Relaxed structures: P3121 Te(10-10) on Fd-3m La2Zr2O7(110)

3 cells of Te(10-10) on 1 of La2Zr2O7(110), with [1-21-3] along [1-10]; the film is strained by +4.6% and −1.4% in the plane and −2.9% along its normal. The learned potential PET-MAD placed the film on the substrate, for up to three pairs of terminations. DFT then relaxed up to 6 Å on each side of the interface, with the rest of the substrate held and the rest of the film rigid, and the same atoms of each slab alone.

The strained slab of P3121 Te(10-10) alone (Te54), relaxed in r2SCAN+rVV10:
54
Lattice="7.6252 0 0 0 10.7837 0 0 0 34.56" pbc="T T F"
Te 4.628 1.474 6.938
Te 2.087 5.069 6.938
Te 7.171 8.662 6.936
Te 1.964 1.653 7.847
Te 7.048 5.248 7.848
Te 4.508 8.842 7.847
Te 6.369 2.597 8.835
Te 3.827 6.191 8.835
Te 1.285 9.785 8.835
Te 3.392 3.185 10.67
Te 0.85 6.779 10.67
Te 5.934 10.374 10.67
Te 0.686 3.384 11.64
Te 5.769 6.978 11.64
Te 3.228 10.573 11.64
Te 7.614 0.791 12.626
Te 5.072 4.386 12.626
Te 2.53 7.981 12.626
Te 4.644 1.391 14.402
Te 2.102 4.985 14.402
Te 7.186 8.58 14.402
Te 1.957 1.587 15.397
Te 7.04 5.181 15.397
Te 4.498 8.776 15.397
Te 6.343 2.589 16.383
Te 3.801 6.183 16.383
Te 1.26 9.778 16.383
Te 3.373 3.188 18.159
Te 0.832 6.783 18.159
Te 5.915 10.377 18.159
Te 0.686 3.384 19.154
Te 5.769 6.978 19.154
Te 3.228 10.573 19.154
Te 7.614 0.791 20.14
Te 5.072 4.386 20.14
Te 2.53 7.981 20.14
Te 4.644 1.391 21.916
Te 2.102 4.985 21.916
Te 7.186 8.58 21.916
Te 1.957 1.587 22.911
Te 7.04 5.181 22.911
Te 4.498 8.776 22.911
Te 6.327 2.586 23.877
Te 3.785 6.181 23.877
Te 1.243 9.775 23.877
Te 3.327 3.166 25.737
Te 0.785 6.761 25.737
Te 5.869 10.355 25.737
Te 0.657 3.357 26.808
Te 5.741 6.952 26.808
Te 3.199 10.546 26.808
Te 7.542 0.81 27.669
Te 5 4.405 27.669
Te 2.458 7.999 27.669
